Relaxed structures from a DFT study of a Ge dangling bond (backed by two Ge and one Si) near the interface of SiO2 on relaxed Si0.25Ge0.75(001)

They can include metastable forms and reference structures, such as a clean host or a free molecule. Learned potentials proposed many of the starting structures, and made any amorphous part.

A reaction's end (Ge70H5O72Si66, charge +1), relaxed in r2SCAN:
213
Lattice="11.2212 0 0 0 11.2212 0 0.0683 0.5976 30.4881" pbc="T T T"
O 10.604 5.548 0.083
Ge 6.397 1.372 0.244
O 11.176 0.33 0.351
Ge 1.709 7.409 0.441
O 3.515 11.047 0.438
O 5.461 9.369 0.452
Si 4.81 4.844 0.7
Si 6.699 6.399 0.698
Si 1.006 1.506 0.806
Si 10.206 10.33 0.831
H 7.731 0.674 0.897
Si 9.643 4.503 0.869
Si 5.908 8.386 1.691
Si 2.762 0.365 1.83
Ge 2.929 5.829 1.855
Ge 5.661 2.99 1.968
Ge 0.181 8.604 1.966
Ge 11.089 3.07 2.084
Ge 8.607 0.044 2.296
Ge 8.333 5.776 2.3
Ge 4.184 1.598 3.326
Ge 1.485 4.431 3.329
Ge 4.323 7.28 3.27
Ge 1.61 10.024 3.332
Ge 9.888 7.277 3.417
Ge 7.012 9.801 3.358
Ge 9.819 1.685 3.595
Ge 7.066 4.223 3.596
Ge 5.599 0.116 4.717
Ge 0.09 0.123 4.79
Si 2.848 3.016 4.751
Ge 0.057 5.799 4.783
Ge 5.59 5.76 4.787
Si 2.948 8.627 4.755
Si 8.509 8.613 4.836
Si 8.459 2.975 5.027
Ge 1.497 7.235 6.132
Ge 7.022 1.504 6.21
Ge 1.474 1.617 6.156
Si 4.196 4.373 6.17
Si 9.891 4.409 6.227
Ge 7.079 7.174 6.153
Si 4.25 9.981 6.171
Si 9.871 9.988 6.191
Ge 2.87 0.165 7.565
Ge 0.05 2.997 7.586
Ge 5.604 2.977 7.561
Ge 2.841 5.779 7.568
Ge 8.48 5.783 7.596
Ge 0.051 8.602 7.573
Ge 5.654 8.603 7.553
Ge 8.481 11.355 7.599
Ge 4.226 1.592 9.025
Ge 9.861 1.586 9.006
Ge 7.065 4.345 8.994
Ge 1.46 4.373 9.017
Ge 4.24 7.203 8.983
Ge 9.851 7.211 9.021
Ge 1.469 9.985 9.012
Ge 7.069 9.961 9.013
Si 2.859 3.004 10.41
Si 8.482 2.978 10.389
Ge 11.23 5.747 10.414
Ge 5.624 5.761 10.386
Si 2.871 8.591 10.397
Si 8.45 8.598 10.407
Ge 0.039 11.384 10.427
Ge 5.654 11.385 10.415
Ge 1.476 1.62 11.807
Ge 7.098 1.608 11.799
Si 9.83 4.336 11.785
Si 4.226 4.375 11.777
Ge 1.464 7.164 11.765
Ge 7.043 7.189 11.778
Si 4.249 9.969 11.762
Si 9.82 9.97 11.752
Ge 11.19 8.547 13.095
Ge 11.249 3.015 13.224
Ge 5.667 3.06 13.167
Ge 2.834 5.721 13.21
Ge 8.431 5.729 13.151
Ge 5.596 8.578 13.194
Ge 2.916 11.391 13.158
Ge 8.495 11.373 13.193
Ge 1.398 9.963 14.422
Ge 4.348 1.612 14.581
Ge 9.849 1.608 14.643
Ge 9.843 7.091 14.559
Ge 4.146 7.192 14.637
Ge 7.094 9.925 14.582
Ge 1.453 4.348 14.733
Ge 7.006 4.466 14.689
Si 8.512 8.528 15.934
Si 2.67 8.599 15.919
Si 2.887 2.874 16.045
Si 8.434 3.026 15.992
Ge 0.086 11.348 15.955
Ge 5.763 11.37 15.998
Ge 11.246 5.82 16.143
Ge 5.564 5.922 16.142
Ge 3.778 10.373 17.03
Si 2.045 0.859 17.122
Si 10.312 9.514 17.113
Si 7.216 1.556 17.339
Si 0.842 7.841 17.261
Si 4.263 4.303 17.384
Si 7.058 7.387 17.426
Ge 9.908 4.21 17.498
H 10.929 3.163 17.971
O 8.421 0.902 18.278
O 7.734 6.267 18.383
Si 5.548 2.673 18.541
O 3.289 5.087 18.496
O 6.484 8.547 18.453
H 3.981 10.02 18.499
O 9.891 9.94 18.65
O 1.863 0.797 18.779
O 1.033 7.719 18.909
O 4.364 1.618 18.98
Si 8.883 5.513 19.232
Si 9.001 11.082 19.376
Si 2.922 1.592 19.716
O 0.884 5.235 19.655
O 2.258 3.044 19.827
Si 2.371 4.627 19.755
O 9.942 6.634 19.758
O 6.243 3.184 19.912
Si 0.322 6.722 19.971
Si 6.647 9.156 19.951
O 7.698 10.376 20.035
O 9.954 0.614 20.468
O 8.159 4.848 20.53
O 5.203 9.688 20.491
Si 6.708 4.282 20.983
O 5.576 5.438 21.017
O 7.141 7.999 20.993
O 3.174 1.003 21.182
O 2.979 5.107 21.161
O 3.942 7.508 21.247
O 0.651 7.174 21.482
Si 4.215 5.977 21.687
Si 4.404 8.982 21.723
Si 10.542 11.46 21.941
O 3.117 9.826 22.192
O 10.025 9.951 22.177
O 0.932 11.44 22.169
O 6.828 3.516 22.387
Si 2.538 11.337 22.362
Si 6.922 7.971 22.602
O 5.516 8.752 22.91
O 9.9 1.234 23.036
O 6.894 6.453 23.148
Si 0.484 6.908 23.063
O 4.225 5.834 23.299
O 10.988 5.49 23.363
O 8.127 8.657 23.383
Si 9.641 9.14 23.507
O 10.745 8.007 23.736
O 3.062 0.644 23.802
O 1.913 6.973 23.797
Si 6.544 3.053 23.899
O 5.153 2.25 24.045
O 7.68 1.988 24.324
Si 9.291 1.954 24.342
O 9.805 3.461 24.349
Si 3.199 6.286 24.469
Si 10.117 4.995 24.631
Si 7.165 5.914 24.656
Si 4.059 1.376 24.846
O 6.564 4.41 24.806
O 9.621 10.065 24.799
O 8.765 5.853 24.858
O 2.808 4.978 25.32
O 3.903 7.367 25.438
O 9.752 1.231 25.721
O 3.174 2.405 25.716
O 6.504 6.975 25.703
O 4.753 11.56 25.902
O 10.984 5.124 25.987
Si 10.171 10.922 26.007
O 0.565 10.804 26.113
Si 3.223 3.859 26.392
Si 5.166 7.574 26.422
O 5.196 9.141 26.849
O 4.664 4.167 27.06
Si 4.47 10.561 27.154
O 2.864 10.422 27.316
O 9.543 10.318 27.381
Si 1.395 11.04 27.484
O 2.197 3.862 27.619
Si 10.752 5.091 27.572
O 1.327 1.388 27.826
O 4.983 6.703 27.783
O 9.252 5.605 27.934
O 10.959 3.585 28.179
Si 5.245 5.155 28.19
O 0.594 6.132 28.236
O 6.818 4.783 28.297
Si 1.194 2.884 28.391
O 4.973 11.141 28.61
Si 10.283 9.768 28.704
O 0.622 10.241 28.67
O 10.325 8.17 28.897
Si 8.085 5.45 29.032
H 7.129 2.525 29.481
Si 0.185 7.091 29.477
O 4.562 4.93 29.647
O 7.553 6.849 29.711
O 1.605 2.856 29.952
O 9.508 10.408 29.978
O 8.664 4.487 30.231
Si 5.019 11.324 30.226
H 2.777 9.035 30.404

A reaction's end (Ge70H5O72Si66, charge +1), relaxed in r2SCAN:
213
Lattice="11.2212 0 0 0 11.2212 0 0.0683 0.5976 30.4881" pbc="T T T"
O 10.517 5.555 0.086
O 11.124 0.335 0.358
O 5.393 9.317 0.447
O 3.556 11.119 0.411
Ge 1.63 7.428 0.453
Si 4.748 4.875 0.687
Si 6.673 6.377 0.708
Ge 6.567 1.181 0.752
Si 0.97 1.5 0.806
Si 10.081 10.377 0.807
Si 9.612 4.471 0.889
Si 5.884 8.369 1.703
Si 2.751 0.365 1.803
Ge 2.875 5.849 1.863
Ge 5.652 3.067 1.984
Ge 0.09 8.654 1.953
Ge 8.372 0.213 2.067
Ge 11.061 3.051 2.106
Ge 8.304 5.758 2.315
Ge 4.189 1.554 3.316
Ge 1.467 4.416 3.329
Ge 4.298 7.272 3.277
Ge 7.031 9.804 3.329
Ge 1.582 10.022 3.31
Ge 9.87 7.269 3.412
Ge 9.743 1.621 3.54
Ge 7.036 4.237 3.639
Si 2.851 3.021 4.743
Si 2.921 8.628 4.744
Ge 5.607 11.3 4.71
Ge 0.058 0.14 4.753
Ge 0.041 5.789 4.779
Ge 5.565 5.781 4.815
Si 8.499 8.616 4.822
Si 8.451 2.947 5.009
Ge 1.463 1.599 6.13
Ge 1.481 7.229 6.125
Ge 7.009 1.495 6.205
Si 4.185 4.368 6.177
Si 9.875 4.394 6.213
Ge 7.07 7.193 6.156
Si 4.232 9.972 6.167
Si 9.868 9.988 6.173
Ge 2.859 0.166 7.554
Ge 0.05 2.993 7.571
Ge 5.597 2.967 7.562
Ge 2.824 5.779 7.568
Ge 8.47 5.78 7.585
Ge 0.038 8.603 7.563
Ge 5.641 8.606 7.556
Ge 8.475 11.344 7.588
Ge 4.215 1.585 9.021
Ge 9.857 1.577 8.992
Ge 7.059 4.343 8.988
Ge 1.45 4.366 9.014
Ge 4.233 7.197 8.981
Ge 9.844 7.207 9.012
Ge 1.462 9.98 9.003
Ge 7.062 9.961 9.011
Si 2.854 3 10.407
Si 8.484 2.976 10.379
Ge 11.223 5.747 10.41
Ge 5.62 5.758 10.384
Si 2.865 8.59 10.392
Si 8.443 8.594 10.401
Ge 0.035 11.38 10.42
Ge 5.648 11.384 10.413
Si 9.815 9.967 11.746
Ge 1.471 1.616 11.803
Ge 7.094 1.607 11.792
Si 9.828 4.332 11.781
Si 4.222 4.372 11.774
Ge 1.462 7.162 11.761
Ge 7.039 7.186 11.774
Si 4.246 9.966 11.76
Ge 8.43 5.726 13.147
Ge 11.188 8.547 13.092
Ge 11.249 3.013 13.222
Ge 5.667 3.061 13.165
Ge 2.834 5.721 13.208
Ge 5.595 8.576 13.192
Ge 2.914 11.39 13.155
Ge 8.494 11.373 13.187
Ge 1.398 9.962 14.421
Ge 4.348 1.611 14.58
Ge 9.85 1.607 14.64
Ge 9.842 7.089 14.555
Ge 4.148 7.19 14.639
Ge 7.092 9.925 14.579
Ge 1.455 4.347 14.732
Ge 7.007 4.467 14.688
Si 8.514 8.529 15.929
Si 2.671 8.599 15.917
Si 2.893 2.877 16.047
Si 8.437 3.028 15.989
Ge 0.089 11.349 15.955
Ge 5.764 11.372 15.997
Ge 11.247 5.82 16.14
Ge 5.572 5.923 16.147
Ge 3.779 10.373 17.029
Si 2.048 0.863 17.123
Si 10.315 9.511 17.108
Si 7.223 1.556 17.337
Si 0.844 7.839 17.258
Si 4.276 4.301 17.391
Si 7.067 7.392 17.432
Ge 9.912 4.211 17.496
H 10.934 3.164 17.966
O 8.435 0.899 18.265
O 7.749 6.277 18.391
O 3.31 5.088 18.507
O 6.496 8.553 18.459
H 3.984 10.017 18.497
Si 5.56 2.669 18.55
O 9.89 9.93 18.646
O 1.869 0.804 18.781
O 1.036 7.716 18.906
O 4.374 1.611 18.975
Si 8.892 5.511 19.237
Si 9.013 11.083 19.368
Si 2.935 1.59 19.718
O 0.903 5.231 19.657
O 2.281 3.046 19.839
Si 2.391 4.63 19.766
O 9.956 6.622 19.775
O 6.242 3.172 19.931
Si 0.337 6.717 19.975
Si 6.657 9.167 19.955
O 7.705 10.391 20.034
O 9.978 0.618 20.448
O 8.167 4.838 20.529
O 5.211 9.694 20.494
Si 6.72 4.271 20.997
O 5.592 5.429 21.039
O 7.156 8.017 21.002
O 3.189 0.998 21.182
O 2.994 5.114 21.173
O 3.969 7.509 21.262
O 0.682 7.17 21.481
Si 4.232 5.978 21.705
Si 4.418 8.989 21.73
Si 10.557 11.463 21.924
O 10.047 9.948 22.144
O 3.124 9.826 22.195
O 0.945 11.451 22.179
O 6.853 3.51 22.403
Si 2.553 11.34 22.367
Si 6.938 7.995 22.611
O 5.532 8.776 22.919
O 9.893 1.235 23.007
Si 0.519 6.919 23.065
O 6.905 6.477 23.156
O 4.237 5.838 23.318
O 11.048 5.495 23.385
O 8.143 8.687 23.39
Si 9.667 9.15 23.484
O 10.755 8.005 23.718
O 3.092 0.644 23.803
O 1.945 7.019 23.805
Si 6.572 3.058 23.921
O 5.181 2.256 24.072
Si 9.322 1.96 24.328
O 9.827 3.471 24.306
O 7.709 1.998 24.358
Si 3.216 6.307 24.486
Si 10.14 4.997 24.625
Si 7.189 5.93 24.658
O 6.588 4.426 24.815
O 8.792 5.864 24.835
O 9.693 10.095 24.761
Si 4.072 1.386 24.858
O 2.786 5.005 25.329
O 3.937 7.373 25.462
O 9.836 1.247 25.694
O 3.166 2.422 25.699
O 6.541 6.995 25.712
O 4.754 11.577 25.931
O 10.967 5.099 26.007
Si 10.243 10.933 25.981
O 0.635 10.792 26.119
Si 3.198 3.871 26.389
Si 5.204 7.586 26.442
O 5.23 9.155 26.88
O 4.637 4.183 27.058
Si 4.516 10.583 27.195
O 9.584 10.326 27.338
O 2.916 10.429 27.404
Si 1.431 11.024 27.513
O 2.17 3.855 27.613
Si 10.714 5.049 27.588
O 1.342 1.372 27.848
O 5.035 6.703 27.796
O 9.202 5.533 27.947
O 10.934 3.54 28.179
Si 5.22 5.145 28.206
O 0.545 6.092 28.265
H 7.761 2.008 28.416
Si 1.182 2.87 28.396
O 6.77 4.694 28.369
H 8.058 1.331 28.513
O 5.066 11.191 28.632
Si 10.287 9.761 28.676
O 0.631 10.217 28.675
O 10.299 8.162 28.861
Si 8.051 5.38 29.064
Si 0.129 7.076 29.483
O 4.483 4.962 29.642
O 7.53 6.792 29.726
O 9.479 10.409 29.92
O 1.578 2.86 29.96
O 8.633 4.42 30.265
Si 5.069 11.327 30.254
H 2.71 9.037 30.406

A reaction's end (Ge70H5O72Si66, charge +1), relaxed in r2SCAN:
213
Lattice="11.2212 0 0 0 11.2212 0 0.0683 0.5976 30.4881" pbc="T T T"
O 10.577 5.554 0.091
Ge 6.917 0.903 0.236
O 11.17 0.327 0.352
Ge 1.664 7.442 0.446
O 5.324 9.259 0.441
O 3.673 11.219 0.421
Si 4.774 4.929 0.701
Si 6.71 6.405 0.712
Si 1.001 1.503 0.793
H 6.212 2.275 0.789
Si 10.13 10.374 0.831
Si 9.649 4.487 0.888
Si 5.888 8.376 1.711
Si 2.803 0.403 1.788
Ge 2.885 5.871 1.876
Ge 0.138 8.656 1.954
Ge 8.408 0.185 2.064
Ge 11.086 3.051 2.098
Ge 5.545 3.197 2.187
Ge 8.35 5.787 2.308
Ge 1.472 4.428 3.333
Ge 4.309 7.292 3.287
Ge 7.053 9.831 3.312
Ge 1.619 10.05 3.3
Ge 4.178 1.569 3.365
Ge 9.896 7.301 3.421
Ge 9.75 1.641 3.529
Ge 7.101 4.3 3.682
Ge 0.066 0.154 4.743
Ge 5.629 11.311 4.717
Si 2.843 3.036 4.767
Ge 0.052 5.806 4.784
Ge 5.563 5.811 4.835
Si 8.5 8.636 4.818
Si 2.933 8.651 4.751
Si 8.48 2.955 5.029
Ge 1.457 1.61 6.143
Ge 1.495 7.244 6.129
Ge 7.021 1.507 6.211
Si 4.194 4.378 6.189
Si 9.897 4.406 6.226
Ge 7.095 7.21 6.166
Si 4.249 9.987 6.172
Si 9.879 9.999 6.169
Ge 2.865 0.173 7.558
Ge 0.058 3.001 7.587
Ge 5.607 2.976 7.569
Ge 2.837 5.793 7.575
Ge 8.481 5.784 7.592
Ge 0.046 8.612 7.564
Ge 5.652 8.618 7.563
Ge 8.491 11.358 7.591
Ge 4.221 1.593 9.024
Ge 9.864 1.589 9.004
Ge 1.461 4.378 9.02
Ge 7.069 4.351 8.994
Ge 4.243 7.21 8.988
Ge 9.853 7.216 9.015
Ge 1.468 9.988 9.007
Ge 7.076 9.973 9.015
Si 2.862 3.008 10.411
Si 8.485 2.982 10.388
Ge 5.627 5.765 10.387
Ge 11.23 5.754 10.413
Si 2.87 8.598 10.397
Si 8.452 8.601 10.404
Ge 0.042 11.387 10.425
Ge 5.655 11.392 10.415
Si 9.823 9.972 11.75
Ge 1.478 1.623 11.807
Ge 7.1 1.613 11.798
Si 9.833 4.339 11.785
Si 4.229 4.378 11.778
Ge 1.467 7.168 11.765
Ge 7.046 7.192 11.777
Si 4.252 9.973 11.762
Ge 11.193 8.55 13.095
Ge 0.031 3.017 13.223
Ge 5.671 3.064 13.168
Ge 2.837 5.724 13.209
Ge 8.434 5.731 13.151
Ge 5.598 8.579 13.192
Ge 2.919 11.394 13.157
Ge 8.497 11.375 13.19
Ge 1.402 9.964 14.422
Ge 4.352 1.614 14.581
Ge 9.852 1.609 14.641
Ge 9.846 7.093 14.558
Ge 4.15 7.194 14.638
Ge 7.097 9.926 14.58
Ge 1.457 4.35 14.733
Ge 7.01 4.469 14.69
Si 8.515 8.529 15.932
Si 2.673 8.6 15.919
Si 2.892 2.875 16.045
Si 8.438 3.027 15.991
Ge 0.089 11.349 15.954
Ge 5.766 11.37 15.995
Ge 11.249 5.821 16.142
Ge 5.569 5.922 16.144
Ge 3.782 10.374 17.029
Si 2.048 0.86 17.12
Si 10.316 9.512 17.11
Si 7.22 1.554 17.336
Si 0.845 7.84 17.261
Si 4.269 4.301 17.386
Si 7.063 7.387 17.428
Ge 9.913 4.209 17.497
H 10.934 3.163 17.968
O 8.425 0.897 18.273
O 7.743 6.27 18.385
Si 5.554 2.668 18.541
O 3.297 5.083 18.499
O 6.489 8.546 18.455
H 3.986 10.021 18.498
O 9.893 9.935 18.648
O 1.866 0.797 18.778
O 1.036 7.716 18.909
O 4.368 1.614 18.979
Si 8.889 5.511 19.234
Si 9.006 11.079 19.372
Si 2.927 1.587 19.716
O 0.891 5.23 19.653
O 2.266 3.041 19.834
Si 2.377 4.624 19.757
O 9.949 6.628 19.766
O 6.251 3.172 19.913
Si 0.329 6.717 19.973
Si 6.652 9.155 19.952
O 7.703 10.376 20.035
O 9.962 0.612 20.461
O 8.165 4.842 20.529
O 5.209 9.687 20.494
Si 6.716 4.272 20.983
O 5.582 5.426 21.017
O 7.147 7.998 20.995
O 3.18 0.993 21.18
O 2.983 5.106 21.163
O 3.956 7.502 21.248
O 0.666 7.165 21.483
Si 4.223 5.971 21.688
Si 4.412 8.978 21.725
Si 10.547 11.453 21.934
O 3.121 9.817 22.192
O 10.03 9.942 22.163
O 0.936 11.432 22.168
O 6.837 3.506 22.388
Si 2.543 11.328 22.36
Si 6.928 7.968 22.604
O 5.524 8.752 22.913
O 9.902 1.227 23.026
O 6.892 6.449 23.149
Si 0.497 6.9 23.064
O 4.235 5.828 23.299
O 10.998 5.485 23.366
O 8.138 8.647 23.385
Si 9.652 9.133 23.496
O 10.758 8.002 23.731
O 3.068 0.634 23.8
O 1.923 6.959 23.805
Si 6.552 3.04 23.899
O 5.163 2.233 24.044
Si 9.304 1.947 24.338
O 7.692 1.982 24.331
O 9.819 3.454 24.342
Si 3.207 6.263 24.472
Si 10.121 4.989 24.629
Si 7.165 5.902 24.653
Si 4.071 1.355 24.845
O 6.561 4.399 24.805
O 8.765 5.84 24.847
O 9.642 10.069 24.78
O 2.82 4.943 25.305
O 3.906 7.331 25.46
O 9.779 1.226 25.713
O 3.193 2.376 25.732
O 6.51 6.956 25.71
O 4.769 11.528 25.889
O 10.972 5.125 25.994
Si 10.195 10.915 25.994
O 0.59 10.79 26.106
Si 3.222 3.836 26.395
Si 5.173 7.545 26.437
O 5.2 9.113 26.854
O 4.65 4.148 27.09
Si 4.49 10.542 27.151
O 2.885 10.424 27.335
O 9.559 10.31 27.361
Si 1.408 11.027 27.484
O 2.17 3.852 27.599
Si 10.73 5.074 27.578
O 1.321 1.374 27.828
O 5.004 6.677 27.802
O 9.226 5.571 27.947
O 10.937 3.562 28.168
Si 5.236 5.128 28.222
O 0.57 6.112 28.251
Si 1.176 2.872 28.381
O 6.798 4.724 28.358
O 5.027 11.122 28.595
Si 10.286 9.763 28.693
O 0.63 10.221 28.662
O 10.31 8.165 28.887
Si 8.072 5.415 29.06
H 7.706 2.043 29.495
Si 0.162 7.086 29.481
O 4.539 4.933 29.682
O 7.548 6.827 29.722
O 1.585 2.865 29.941
O 9.498 10.416 29.948
Si 5.111 11.28 30.211
O 8.655 4.465 30.267
H 2.748 9.05 30.403

A reaction's end (Ge70H5O72Si66, charge +1), relaxed in HSE06:
213
Lattice="11.2212 0 0 0 11.2212 0 0.0683 0.5976 30.4881" pbc="T T T"
O 10.59 5.564 0.101
Ge 6.413 1.357 0.257
O 11.164 0.323 0.372
O 3.53 11.047 0.45
Ge 1.709 7.399 0.451
O 5.457 9.357 0.456
Si 4.814 4.849 0.718
Si 6.702 6.393 0.721
Si 1 1.497 0.799
Si 10.206 10.316 0.842
H 7.757 0.656 0.893
Si 9.64 4.508 0.882
Si 5.901 8.381 1.698
Si 2.76 0.367 1.827
Ge 2.93 5.825 1.87
Ge 5.665 2.984 1.973
Ge 0.185 8.596 1.976
Ge 11.096 3.07 2.083
Ge 8.334 5.775 2.321
Ge 8.604 11.257 2.305
Ge 4.178 1.601 3.329
Ge 1.485 4.428 3.339
Ge 4.318 7.283 3.279
Ge 1.61 10.027 3.335
Ge 9.889 7.281 3.429
Ge 7.003 9.794 3.366
Ge 9.82 1.689 3.596
Ge 7.061 4.217 3.604
Ge 5.593 0.115 4.716
Ge 0.086 0.125 4.789
Si 2.847 3.017 4.759
Ge 0.054 5.797 4.79
Ge 5.587 5.76 4.789
Si 2.946 8.632 4.761
Si 8.506 8.615 4.843
Si 8.458 2.971 5.032
Ge 1.497 7.236 6.135
Ge 7.019 1.499 6.211
Ge 1.473 1.614 6.159
Si 4.194 4.374 6.173
Si 9.889 4.407 6.229
Ge 7.079 7.171 6.156
Si 4.249 9.982 6.176
Si 9.87 9.99 6.191
Ge 2.87 0.165 7.567
Ge 0.049 2.995 7.586
Ge 5.604 2.977 7.561
Ge 2.841 5.779 7.57
Ge 8.48 5.781 7.598
Ge 0.048 8.603 7.572
Ge 5.654 8.602 7.552
Ge 8.481 11.353 7.6
Ge 4.225 1.593 9.026
Ge 9.86 1.586 9.006
Ge 7.065 4.344 8.995
Ge 1.459 4.372 9.017
Ge 4.239 7.204 8.984
Ge 9.849 7.212 9.022
Ge 1.468 9.984 9.013
Ge 7.069 9.959 9.014
Si 2.859 3.005 10.411
Si 8.482 2.979 10.389
Ge 11.23 5.748 10.412
Ge 5.624 5.762 10.385
Si 2.871 8.592 10.397
Si 8.449 8.598 10.408
Ge 0.04 11.385 10.427
Ge 5.654 11.386 10.414
Si 9.819 9.971 11.748
Ge 1.476 1.621 11.809
Ge 7.098 1.608 11.796
Si 9.829 4.337 11.781
Si 4.225 4.377 11.773
Ge 1.465 7.165 11.763
Ge 7.041 7.19 11.779
Si 4.248 9.969 11.759
Ge 8.432 5.729 13.148
Ge 11.19 8.549 13.091
Ge 11.248 3.019 13.22
Ge 5.668 3.062 13.161
Ge 2.836 5.723 13.207
Ge 5.593 8.58 13.193
Ge 2.918 11.39 13.156
Ge 8.496 11.373 13.187
Ge 1.399 9.963 14.419
Ge 4.35 1.613 14.577
Ge 9.847 1.61 14.637
Ge 9.842 7.096 14.555
Ge 4.142 7.197 14.64
Ge 7.095 9.928 14.578
Ge 1.452 4.354 14.728
Ge 7.006 4.465 14.685
Si 8.513 8.533 15.928
Si 2.662 8.603 15.922
Ge 0.09 11.354 15.942
Si 2.889 2.877 16.032
Si 8.434 3.026 15.989
Ge 5.764 11.375 15.992
Ge 11.243 5.825 16.136
Ge 5.569 5.922 16.136
Ge 3.775 10.382 17.022
Si 2.048 0.87 17.108
Si 10.313 9.525 17.102
Si 7.213 1.562 17.339
Si 0.83 7.846 17.259
Si 4.263 4.3 17.37
Si 7.065 7.386 17.42
Ge 9.916 4.206 17.488
H 10.937 3.158 17.959
O 8.406 0.916 18.293
O 7.758 6.269 18.362
Si 5.538 2.674 18.531
O 3.292 5.082 18.48
O 6.489 8.536 18.45
H 3.977 10.028 18.492
O 9.89 9.964 18.632
O 1.857 0.819 18.762
O 1.011 7.717 18.906
O 4.354 1.616 18.954
Si 8.885 5.501 19.222
Si 8.998 11.088 19.374
O 0.893 5.233 19.64
Si 2.921 1.598 19.702
Si 2.38 4.633 19.743
O 2.271 3.053 19.831
O 9.941 6.608 19.773
O 6.206 3.185 19.91
Si 6.647 9.153 19.942
Si 0.319 6.711 19.97
O 7.702 10.367 20.024
O 9.948 0.611 20.475
O 8.145 4.826 20.501
O 5.203 9.689 20.473
Si 6.7 4.271 20.975
O 5.58 5.434 21.039
O 7.133 8.005 20.992
O 2.987 5.126 21.141
O 3.177 1.007 21.165
O 3.959 7.517 21.254
O 0.653 7.152 21.482
Si 4.216 5.985 21.689
Si 4.411 8.998 21.713
Si 10.552 11.47 21.943
O 3.123 9.841 22.177
O 10.053 9.961 22.195
O 0.941 11.462 22.161
Si 2.546 11.351 22.349
O 6.84 3.502 22.374
Si 6.918 7.995 22.599
O 5.522 8.789 22.901
O 9.911 1.24 23.039
Si 0.479 6.898 23.062
O 6.881 6.484 23.156
O 4.2 5.839 23.298
O 10.989 5.481 23.369
O 8.126 8.684 23.364
Si 9.644 9.14 23.506
O 10.726 7.988 23.722
O 3.072 0.653 23.789
O 1.898 6.978 23.812
Si 6.554 3.05 23.887
O 5.185 2.216 24.032
O 7.708 2.019 24.333
Si 9.315 1.953 24.353
O 9.868 3.443 24.389
Si 3.19 6.295 24.474
Si 10.121 4.992 24.638
Si 7.152 5.913 24.648
Si 4.072 1.375 24.836
O 6.535 4.416 24.778
O 8.748 5.816 24.838
O 9.623 10.034 24.817
O 2.811 4.995 25.337
O 3.908 7.373 25.435
O 9.753 1.204 25.722
O 3.206 2.428 25.692
O 6.504 6.969 25.707
O 4.737 11.557 25.908
O 10.969 5.169 25.997
Si 10.17 10.9 26.015
O 0.562 10.776 26.121
Si 3.231 3.866 26.394
Si 5.168 7.576 26.421
O 5.196 9.142 26.846
O 4.66 4.177 27.083
Si 4.466 10.557 27.158
O 2.863 10.414 27.329
O 9.542 10.312 27.393
Si 1.393 11.027 27.484
O 2.195 3.843 27.61
Si 10.742 5.091 27.579
O 1.323 1.379 27.802
O 4.987 6.71 27.783
O 9.245 5.598 27.956
O 10.954 3.574 28.149
Si 5.241 5.169 28.206
O 6.809 4.785 28.325
O 0.588 6.112 28.262
Si 1.184 2.87 28.37
O 4.974 11.133 28.614
Si 10.286 9.763 28.711
O 0.62 10.244 28.678
O 10.338 8.168 28.894
Si 8.08 5.45 29.053
H 7.153 2.509 29.496
Si 0.18 7.085 29.488
O 4.556 4.961 29.661
O 7.55 6.846 29.735
O 1.579 2.836 29.933
O 9.513 10.393 29.988
O 8.662 4.488 30.25
Si 5.024 11.312 30.23
H 2.775 9.024 30.408
